Relaxed structures: P63/mmc Re(0001) on Fm-3m Cu(111)

7 cells of Re(0001) on 9 of Cu(111), with [41-50] along [10-1]; the film is strained by +4.0% and +4.0% in the plane and −2.6% along its normal. The learned potential PET-MAD placed the film on the substrate, for up to three pairs of terminations. DFT then relaxed up to 6 Å on each side of the interface, with the rest of the substrate held and the rest of the film rigid, and the same atoms of each slab alone.

The interface (Cu54Re42), relaxed in r2SCAN+rVV10:
96
Lattice="7.5718 0 0 -3.7859 6.5574 0 0 0 38.4" pbc="T T F"
Cu 1.262 0.724 7.657
Cu 3.786 0.724 7.657
Cu 6.31 0.724 7.657
Cu 0.001 2.909 7.657
Cu 2.524 2.909 7.657
Cu 5.048 2.909 7.657
Cu -1.261 5.095 7.657
Cu 1.262 5.095 7.657
Cu 3.786 5.095 7.657
Cu 0 1.452 9.684
Cu 2.524 1.452 9.684
Cu 5.048 1.452 9.684
Cu -1.262 3.638 9.684
Cu 1.262 3.638 9.684
Cu 3.786 3.638 9.684
Cu -2.524 5.824 9.684
Cu 0 5.824 9.684
Cu 2.524 5.824 9.684
Cu 0.005 0.002 11.717
Cu 2.529 0.002 11.717
Cu 5.053 0.002 11.717
Cu -1.257 2.188 11.717
Cu 1.267 2.188 11.717
Cu 3.791 2.188 11.717
Cu -2.519 4.374 11.717
Cu 0.005 4.374 11.717
Cu 2.529 4.374 11.717
Cu 1.28 0.725 13.771
Cu 3.796 0.729 13.754
Cu 6.337 0.723 13.763
Cu 0.009 2.912 13.784
Cu 2.527 2.931 13.765
Cu 5.05 2.907 13.77
Cu -1.266 5.086 13.765
Cu 1.267 5.108 13.77
Cu 3.794 5.099 13.773
Cu 0.053 1.448 15.84
Cu 5.093 1.411 15.787
Cu 2.552 1.51 15.788
Cu -1.285 3.609 15.84
Cu 1.251 3.687 15.838
Cu 3.796 3.654 15.836
Cu -2.533 5.825 15.841
Cu -0.054 5.823 15.789
Cu 2.536 5.818 15.839
Cu 2.435 0.201 17.824
Cu 4.008 2.167 17.814
Cu 1.137 6.383 17.821
Cu -1.173 2.072 17.886
Cu 1.324 2.317 17.886
Cu 2.583 4.334 17.938
Cu -2.507 4.436 17.94
Cu -0.132 4.359 17.888
Cu 3.728 6.531 17.939
Re 5.513 0.508 20.131
Re 0.55 1.328 20.117
Re 3.136 2.305 20.129
Re -1.617 3.242 20.119
Re 1.118 4.16 20.118
Re -1.026 5.917 20.136
Re 3.8 5.095 20.171
Re 7.056 0.103 22.205
Re 2.188 1.017 22.181
Re 4.864 1.981 22.178
Re 0.02 2.911 22.18
Re 2.719 3.851 22.205
Re -2.146 4.779 22.207
Re 0.578 5.741 22.176
Re 5.42 0.411 24.453
Re 0.555 1.347 24.453
Re 3.259 2.278 24.452
Re -1.604 3.215 24.453
Re 1.091 4.154 24.454
Re 3.798 5.091 24.458
Re -1.064 6.029 24.451
Re 7.045 0.102 26.548
Re 2.177 1.038 26.548
Re 4.882 1.975 26.548
Re 0.014 2.912 26.548
Re 2.718 3.849 26.548
Re -2.149 4.786 26.548
Re 0.555 5.722 26.548
Re 5.42 0.415 28.768
Re 0.553 1.352 28.768
Re 3.257 2.289 28.768
Re -1.611 3.225 28.768
Re 1.094 4.162 28.768
Re 3.798 5.099 28.768
Re -1.07 6.036 28.768
Re 7.041 0.102 30.788
Re 2.173 1.039 30.788
Re 4.877 1.976 30.788
Re 0.01 2.912 30.788
Re 2.714 3.849 30.788
Re -2.154 4.786 30.788
Re 0.55 5.723 30.788

The strained slab of P63/mmc Re(0001) alone (Re42), relaxed in r2SCAN+rVV10:
42
Lattice="7.5718 0 0 -3.7859 6.5574 0 0 0 24" pbc="T T F"
Re 5.427 0.41 6.682
Re 0.56 1.347 6.682
Re 3.264 2.284 6.682
Re -1.604 3.22 6.682
Re 1.1 4.157 6.682
Re 3.805 5.094 6.682
Re -1.063 6.031 6.682
Re 7.052 0.102 8.703
Re 2.185 1.039 8.703
Re 4.889 1.976 8.703
Re 0.021 2.913 8.703
Re 2.726 3.849 8.703
Re -2.142 4.786 8.703
Re 0.562 5.723 8.703
Re 5.427 0.4 10.971
Re 0.56 1.337 10.971
Re 3.264 2.274 10.971
Re -1.603 3.21 10.971
Re 1.101 4.147 10.971
Re 3.805 5.084 10.971
Re -1.063 6.021 10.971
Re 7.05 0.097 13.061
Re 2.183 1.034 13.061
Re 4.887 1.971 13.061
Re 0.019 2.908 13.061
Re 2.724 3.844 13.061
Re -2.144 4.781 13.061
Re 0.56 5.718 13.061
Re 5.426 0.411 15.282
Re 0.558 1.347 15.282
Re 3.262 2.284 15.282
Re -1.605 3.221 15.282
Re 1.099 4.158 15.282
Re 3.803 5.095 15.282
Re -1.064 6.031 15.282
Re 7.046 0.098 17.302
Re 2.178 1.034 17.302
Re 4.883 1.971 17.302
Re 0.015 2.908 17.302
Re 2.719 3.845 17.302
Re -2.148 4.781 17.302
Re 0.556 5.718 17.302
